Relaxed surfaces of MoSbAgS (P63mc)

Miller indices refer to the conventional cell with roughly a = 3.4 Å, c = 16.8 Å. A slab's termination, or an adsorbate's site, needn't be the most stable one. Unless it was free, the lattice is the bulk crystal's, which may come from another functional.

A (0001) slab (4 Ag, 4 Mo, 4 S and 4 Sb atoms), relaxed in r2SCAN+rVV10 with the first 6 atoms held:
16
Lattice="3.3717 0 0 0 5.84 0 0 0 28.8514" pbc="T T F"
Ag 0 0 13.222
Ag 1.686 2.92 13.222
S 0 0 15.629
S 1.686 2.92 15.629
Mo 0 1.947 17.042
Mo 1.686 4.867 17.042
S 1.686 2.906 7.279
S 0 5.825 7.275
Mo 1.686 0.958 8.66
Mo 0 3.882 8.663
Sb 1.686 2.906 10.581
Sb 0 5.828 10.583
Sb 0 0.016 18.963
Sb 1.686 2.9 18.969
Ag 1.686 3.353 21.668
Ag 0 5.539 21.688

A (0001) slab (4 Ag, 4 Mo, 4 S and 4 Sb atoms), relaxed in r2SCAN+rVV10 with the first 6 atoms held:
16
Lattice="3.3717 0 0 0 5.84 0 0 0 28.6186" pbc="T T F"
Mo 1.686 0.973 11.11
Mo 0 3.893 11.11
Sb 0 0 12.99
Sb 1.686 2.92 12.99
Ag 0 0 15.629
Ag 1.686 2.92 15.629
Ag 1.686 3.204 7.186
Ag 0 5.363 7.227
S 0 0.019 9.702
S 1.686 2.908 9.705
S 0 0.003 18.042
S 1.686 2.92 18.04
Mo 0 1.952 19.442
Mo 1.686 4.863 19.439
Sb 1.686 2.922 21.506
Sb 0 5.839 21.5

A (10-16) slab (12 Ag, 12 Mo, 12 S and 12 Sb atoms), relaxed in r2SCAN+rVV10 with the first 16 atoms held:
48
Lattice="3.3717 0 0 0 24.189 0 0 0 25.3371" pbc="T T F"
Mo 1.686 19.25 11.317
S 0 4.771 11.635
S 1.686 16.865 11.635
Ag 1.686 0.997 11.906
Ag 0 13.091 11.906
Mo 1.686 6.45 11.988
Sb 1.686 9.156 12.007
Sb 0 21.251 12.007
Mo 0 17.135 13.33
S 1.686 2.656 13.649
S 0 14.751 13.649
Ag 1.686 10.976 13.919
Ag 0 23.071 13.919
Mo 0 4.335 14.001
Sb 0 7.041 14.02
Sb 1.686 19.136 14.02
Sb 0.004 0.421 5.888
Sb 0 12.496 6.825
S 1.688 20.867 7.532
Mo 1.69 23.151 7.517
S 0 8.893 7.576
Mo 1.686 10.568 8.014
Ag 0.007 1.338 8.598
Ag 1.686 13.604 8.914
Mo 0.002 21.289 9.267
S 1.686 6.819 9.619
S 0 18.905 9.615
Ag 1.697 3.145 9.959
Mo 0 8.498 9.971
Sb 0 11.246 10.042
Sb 1.688 23.363 10.079
Ag 0 15.366 10.169
S 0.001 0.676 15.436
Mo 1.686 15.007 15.378
S 1.686 12.647 15.484
Ag 3.371 9.298 15.635
Ag 1.689 21.282 15.701
Mo 1.687 2.225 16.037
Sb 1.686 4.935 16.114
Sb 0 16.99 16.131
Ag 1.685 7.532 16.99
Mo 0 12.506 17.084
Ag 0.003 19.523 17.073
Mo 0.003 0.144 17.613
S 1.688 22.684 17.716
S 3.371 10.399 17.851
Sb 1.686 14.438 18.207
Sb 0.002 2.696 18.336

A (20-21) slab (16 Ag, 16 Mo, 16 S and 16 Sb atoms), relaxed in r2SCAN+rVV10 with the first 24 atoms held:
64
Lattice="3.3717 0 0 1.6858 33.4838 0 0 0 26.0637" pbc="T T F"
Ag 1.686 20.856 10.926
S 1.686 23.253 11.136
Sb 1.686 26.533 11.423
Mo 3.372 16.268 11.502
Mo 1.686 7.876 11.744
Ag 1.686 29.163 11.653
S 1.686 31.56 11.863
Sb 3.372 1.357 12.15
Ag 3.372 3.986 12.38
S 3.372 6.384 12.59
Sb 3.372 9.664 12.878
Mo 3.372 32.883 12.956
Ag 3.372 12.294 13.108
Mo 1.686 24.491 13.198
S 3.372 14.691 13.318
Sb 3.372 17.972 13.605
Ag 3.372 20.601 13.835
S 3.372 22.999 14.045
Sb 3.372 26.279 14.332
Mo 1.686 16.014 14.41
Ag 3.372 28.908 14.562
Mo 3.372 7.622 14.653
S 3.372 31.306 14.772
Sb 1.686 1.102 15.059
S 3.373 15.101 7.544
Sb 3.373 18.234 7.631
Mo 1.686 24.912 8.028
S 3.372 23.247 8.125
Ag 3.372 12.773 8.321
Sb 3.372 27.019 8.357
Sb 1.686 10.509 8.487
Ag 3.372 20.782 8.53
Mo 1.687 16.315 8.743
S 3.372 31.955 8.904
Sb 1.686 1.694 9.132
Ag 3.372 29.552 9.197
S 1.686 6.995 9.513
Mo 3.372 8.69 9.927
Ag 1.686 4.322 9.976
Mo 1.686 33.159 10.091
Mo 3.372 24.763 10.154
S 1.686 14.828 10.567
Sb 1.686 18.259 10.588
Ag 1.686 12.238 10.682
Ag 1.687 3.713 14.886
S 1.686 6.06 15.327
Ag 1.686 12.096 15.456
Sb 1.686 9.49 15.851
Mo 1.686 32.636 15.997
Mo 3.372 24.224 16.066
S 1.686 14.346 16.303
Ag 1.686 20.624 16.269
Sb 1.685 18.026 16.597
Mo 3.371 15.937 16.65
Ag 1.686 28.561 16.912
S 1.686 22.86 17.084
Mo 1.685 7.228 17.346
Sb 1.686 25.948 17.385
Ag 3.374 3.682 17.481
S 1.687 30.856 17.782
Sb 3.372 1.108 18.119
Mo 3.372 32.47 18.135
S 3.372 5.912 18.428
Sb 3.371 9.16 18.414

A (0001) slab (8 Ag, 8 Mo, 8 S and 8 Sb atoms), relaxed in r2SCAN+rVV10 with the first 12 atoms held:
32
Lattice="3.3717 0 0 0 11.6799 0 0 0 28.8514" pbc="T T F"
Ag 0 0 13.222
Ag 1.686 2.92 13.222
Ag 0 5.84 13.222
Ag 1.686 8.76 13.222
S 0 0 15.629
S 1.686 2.92 15.629
S 0 5.84 15.629
S 1.686 8.76 15.629
Mo 0 1.947 17.042
Mo 1.686 4.867 17.042
Mo 0 7.787 17.042
Mo 1.686 10.707 17.042
S 0.003 0.003 7.288
S 1.689 2.922 7.289
S 0.003 5.841 7.291
S 1.689 8.763 7.29
Mo 1.689 0.974 8.658
Mo 0.004 3.893 8.659
Mo 1.689 6.815 8.659
Mo 0.003 9.736 8.658
Sb 0.004 0.003 10.581
Sb 1.69 2.921 10.581
Sb 0.003 5.842 10.581
Sb 1.689 8.763 10.58
Sb 0 0.025 18.919
Sb 1.686 2.938 18.973
Sb 0 5.803 19.029
Sb 1.686 8.716 18.99
Ag 1.687 10.582 21.058
Ag 3.37 3.912 21.243
Ag 0 1.072 21.6
Ag 1.685 2.654 23.049
